Relaxed surfaces of RuNbO4 (P21/c)

Miller indices refer to the conventional cell with roughly a = 4.9 Å, b = 4.7 Å, c = 11.6 Å, beta = 91.5°. A slab's termination, or an adsorbate's site, needn't be the most stable one. Unless it was free, the lattice is the bulk crystal's, which may come from another functional.

A (100) slab with CO added as an adsorbate (1 C, 16 Nb, 65 O and 16 Ru atoms), relaxed in RPBE with the first 64 atoms held:
98
Lattice="9.4998 0 0 0 11.4423 0 0 0 24.1866" pbc="T T F"
O 0.485 3.814 6.012
O 5.235 3.814 6.012
O 1.89 9.535 6.012
O 6.64 9.535 6.012
O 1.142 0.921 6.21
O 5.892 0.921 6.21
O 1.233 6.642 6.21
O 5.983 6.642 6.21
Nb 0.227 2.232 7.077
Nb 4.976 2.232 7.077
Nb 2.148 7.953 7.077
Nb 6.898 7.953 7.077
Ru 0.06 5.274 7.222
Ru 4.81 5.274 7.222
Ru 2.315 10.995 7.222
Ru 7.065 10.995 7.222
O 3.5 1.064 7.723
O 8.25 1.064 7.723
O 3.625 6.785 7.723
O 8.375 6.785 7.723
O 3.57 3.813 7.986
O 8.319 3.813 7.986
O 3.555 9.534 7.986
O 8.305 9.534 7.986
O 1.247 2.433 8.646
O 5.997 2.433 8.646
O 1.128 8.154 8.646
O 5.878 8.154 8.646
O 1.253 5.231 8.761
O 6.003 5.231 8.761
O 1.122 10.952 8.761
O 5.872 10.952 8.761
Ru 2.393 0.935 9.464
Ru 7.143 0.935 9.464
Ru 4.732 6.656 9.464
Ru 9.481 6.656 9.464
Nb 2.576 3.82 9.599
Nb 7.326 3.82 9.599
Nb 4.549 9.541 9.599
Nb 9.299 9.541 9.599
O 3.555 2.325 10.456
O 8.305 2.325 10.456
O 3.682 5.155 10.471
O 8.432 5.155 10.471
O 3.57 8.046 10.456
O 8.32 8.046 10.456
O 3.442 10.876 10.471
O 8.192 10.876 10.471
O 1.307 0.842 11.215
O 6.057 0.842 11.215
O 1.18 3.672 11.231
O 5.93 3.672 11.231
O 1.068 6.563 11.215
O 5.817 6.563 11.215
O 1.195 9.393 11.231
O 5.945 9.393 11.231
Nb 0.201 2.177 12.087
Nb 4.951 2.177 12.087
Nb 2.174 7.898 12.087
Nb 6.924 7.898 12.087
Ru 0.018 5.062 12.223
Ru 4.768 5.062 12.223
Ru 2.357 10.784 12.223
Ru 7.106 10.784 12.223
O 3.619 0.806 12.891
O 8.372 0.758 12.919
O 3.507 6.496 12.923
O 8.243 6.486 12.921
O 3.629 3.582 13.011
O 8.363 3.577 13.033
O 3.504 9.295 13.048
O 8.264 9.278 13.017
O 1.154 2.126 13.724
O 5.972 2.22 13.703
O 1.185 7.899 13.705
O 5.948 7.948 13.705
O 5.878 4.96 13.95
O 1.257 10.666 13.918
O 5.986 10.691 13.941
O 1.119 4.965 13.955
Ru 7.186 0.732 14.451
Ru 4.71 6.486 14.453
Ru 9.425 6.451 14.463
Nb 7.343 3.759 14.602
Nb 2.691 3.879 14.622
Nb 4.521 9.53 14.611
Nb 9.299 9.477 14.576
Ru 2.27 0.746 14.804
O 8.334 10.776 15.41
O 8.251 5.091 15.455
O 3.541 5.202 15.529
O 3.604 10.812 15.519
O 3.108 2.407 15.639
O 7.627 2.182 15.669
O 4.287 7.938 15.668
O 9.039 7.908 15.68
C 1.339 0.73 16.395
O 0.864 0.764 17.451

A (100) slab with CO added as an adsorbate (1 C, 16 Nb, 65 O and 16 Ru atoms), relaxed in RPBE with the first 64 atoms held:
98
Lattice="9.4998 0 0 0 11.4423 0 0 0 24.1866" pbc="T T F"
O 0.485 3.814 6.012
O 5.235 3.814 6.012
O 1.89 9.535 6.012
O 6.64 9.535 6.012
O 1.142 0.921 6.21
O 5.892 0.921 6.21
O 1.233 6.642 6.21
O 5.983 6.642 6.21
Nb 0.227 2.232 7.077
Nb 4.976 2.232 7.077
Nb 2.148 7.953 7.077
Nb 6.898 7.953 7.077
Ru 0.06 5.274 7.222
Ru 4.81 5.274 7.222
Ru 2.315 10.995 7.222
Ru 7.065 10.995 7.222
O 3.5 1.064 7.723
O 8.25 1.064 7.723
O 3.625 6.785 7.723
O 8.375 6.785 7.723
O 3.57 3.813 7.986
O 8.319 3.813 7.986
O 3.555 9.534 7.986
O 8.305 9.534 7.986
O 1.247 2.433 8.646
O 5.997 2.433 8.646
O 1.128 8.154 8.646
O 5.878 8.154 8.646
O 1.253 5.231 8.761
O 6.003 5.231 8.761
O 1.122 10.952 8.761
O 5.872 10.952 8.761
Ru 2.393 0.935 9.464
Ru 7.143 0.935 9.464
Ru 4.732 6.656 9.464
Ru 9.481 6.656 9.464
Nb 2.576 3.82 9.599
Nb 7.326 3.82 9.599
Nb 4.549 9.541 9.599
Nb 9.299 9.541 9.599
O 3.555 2.325 10.456
O 8.305 2.325 10.456
O 3.682 5.155 10.471
O 8.432 5.155 10.471
O 3.57 8.046 10.456
O 8.32 8.046 10.456
O 3.442 10.876 10.471
O 8.192 10.876 10.471
O 1.307 0.842 11.215
O 6.057 0.842 11.215
O 1.18 3.672 11.231
O 5.93 3.672 11.231
O 1.068 6.563 11.215
O 5.817 6.563 11.215
O 1.195 9.393 11.231
O 5.945 9.393 11.231
Nb 0.201 2.177 12.087
Nb 4.951 2.177 12.087
Nb 2.174 7.898 12.087
Nb 6.924 7.898 12.087
Ru 0.018 5.062 12.223
Ru 4.768 5.062 12.223
Ru 2.357 10.784 12.223
Ru 7.106 10.784 12.223
O 3.643 0.754 12.909
O 8.383 0.765 12.925
O 3.509 6.498 12.923
O 8.243 6.484 12.92
O 8.382 3.558 13.044
O 3.503 9.284 13.039
O 8.255 9.284 13.041
O 3.623 3.562 13.074
O 1.211 2.184 13.71
O 5.955 2.185 13.702
O 1.18 7.909 13.701
O 5.944 7.919 13.711
O 5.897 4.949 13.941
O 1.164 4.976 13.917
O 1.253 10.648 13.967
O 6 10.66 13.962
Ru 2.469 0.701 14.456
Ru 7.193 0.721 14.467
Ru 4.705 6.449 14.46
Ru 9.443 6.444 14.452
Nb 7.343 3.752 14.6
Nb 4.534 9.476 14.604
Nb 9.276 9.482 14.61
Nb 2.573 3.738 14.66
O 3.554 5.065 15.427
O 8.272 5.067 15.459
O 3.618 10.779 15.486
O 8.361 10.792 15.483
O 3.023 2.115 15.642
O 7.626 2.182 15.682
O 4.279 7.9 15.68
O 9.034 7.9 15.681
C 1.211 3.84 16.876
O 0.834 3.784 17.946

A (100) slab (16 Nb, 64 O and 16 Ru atoms), relaxed in RPBE with the first 64 atoms held:
96
Lattice="9.4998 0 0 0 11.4423 0 0 0 24.1866" pbc="T T F"
O 0.485 3.814 6.012
O 5.235 3.814 6.012
O 1.89 9.535 6.012
O 6.64 9.535 6.012
O 1.142 0.921 6.21
O 5.892 0.921 6.21
O 1.233 6.642 6.21
O 5.983 6.642 6.21
Nb 0.227 2.232 7.077
Nb 4.976 2.232 7.077
Nb 2.148 7.953 7.077
Nb 6.898 7.953 7.077
Ru 0.06 5.274 7.222
Ru 4.81 5.274 7.222
Ru 2.315 10.995 7.222
Ru 7.065 10.995 7.222
O 3.5 1.064 7.723
O 8.25 1.064 7.723
O 3.625 6.785 7.723
O 8.375 6.785 7.723
O 3.57 3.813 7.986
O 8.319 3.813 7.986
O 3.555 9.534 7.986
O 8.305 9.534 7.986
O 1.247 2.433 8.646
O 5.997 2.433 8.646
O 1.128 8.154 8.646
O 5.878 8.154 8.646
O 1.253 5.231 8.761
O 6.003 5.231 8.761
O 1.122 10.952 8.761
O 5.872 10.952 8.761
Ru 2.393 0.935 9.464
Ru 7.143 0.935 9.464
Ru 4.732 6.656 9.464
Ru 9.481 6.656 9.464
Nb 2.576 3.82 9.599
Nb 7.326 3.82 9.599
Nb 4.549 9.541 9.599
Nb 9.299 9.541 9.599
O 3.555 2.325 10.456
O 8.305 2.325 10.456
O 3.682 5.155 10.471
O 8.432 5.155 10.471
O 3.57 8.046 10.456
O 8.32 8.046 10.456
O 3.442 10.876 10.471
O 8.192 10.876 10.471
O 1.307 0.842 11.215
O 6.057 0.842 11.215
O 1.18 3.672 11.231
O 5.93 3.672 11.231
O 1.068 6.563 11.215
O 5.817 6.563 11.215
O 1.195 9.393 11.231
O 5.945 9.393 11.231
Nb 0.201 2.177 12.087
Nb 4.951 2.177 12.087
Nb 2.174 7.898 12.087
Nb 6.924 7.898 12.087
Ru 0.018 5.062 12.223
Ru 4.768 5.062 12.223
Ru 2.357 10.784 12.223
Ru 7.106 10.784 12.223
O 3.629 0.766 12.925
O 8.38 0.765 12.926
O 3.496 6.487 12.926
O 8.246 6.487 12.926
O 3.622 3.565 13.041
O 8.372 3.564 13.041
O 3.504 9.285 13.04
O 8.254 9.285 13.04
O 1.196 2.186 13.701
O 5.946 2.185 13.701
O 1.18 7.905 13.702
O 5.93 7.904 13.702
O 1.123 4.933 13.965
O 5.874 4.933 13.963
O 1.253 10.652 13.965
O 6.001 10.654 13.963
Ru 2.436 0.723 14.464
Ru 7.186 0.722 14.465
Ru 4.689 6.443 14.466
Ru 9.438 6.444 14.466
Nb 2.602 3.767 14.61
Nb 7.352 3.766 14.61
Nb 4.525 9.484 14.609
Nb 9.274 9.485 14.609
O 3.516 5.076 15.479
O 8.266 5.077 15.478
O 3.61 10.798 15.472
O 8.358 10.797 15.475
O 2.863 2.183 15.673
O 7.613 2.183 15.674
O 4.262 7.903 15.675
O 9.012 7.904 15.675
